Relaxed structures: PtSSe on In2Se3-tet

In the stack, the two sheets are strained by up to about 3% to share a cell.

The stack (In6Pt4S4Se13), relaxed in r2SCAN+rVV10:
27
Lattice="7.0998 0 0 3.5499 6.1486 0 0 0 26.8306" pbc="T T F"
Se 3.55 2.05 7.031
Se 7.1 4.099 7.032
Se 3.55 6.148 7.032
In 4.732 0.001 8.317
In 1.184 2.05 8.317
In 4.733 4.097 8.317
Se 2.365 0.002 9.99
Se 5.916 2.046 9.987
Se 2.368 4.099 9.991
In 2.364 0.005 12.506
In 5.912 2.044 12.503
In 2.372 4.098 12.507
Se 0.001 0.001 13.723
Se 3.553 2.05 13.725
Se 7.095 4.096 13.693
Se 2.08 1.192 17.218
Se 5.635 1.196 17.217
Se 3.862 4.269 17.217
Se 7.415 4.272 17.237
Pt 0.308 0.17 18.607
Pt 3.859 0.172 18.611
Pt 2.087 3.243 18.612
Pt 5.635 3.245 18.611
S 3.862 2.221 19.863
S 7.41 2.219 19.861
S 5.633 5.296 19.861
S 9.184 5.295 19.861
